Relaxed crystal structures

Ce2(CN2)N2 (P-3m1), relaxed in r2SCAN:
{"group": "P-3m1", "cell": {"a": 3.84, "c": 8.283}, "sites": [["Ce", "2d", "1/3", "2/3", 0.3258], ["C", "1a", 0, 0, 0], ["N", "2c", 0, 0, 0.1482], ["N", "2d", "1/3", "2/3", 0.6024]]}
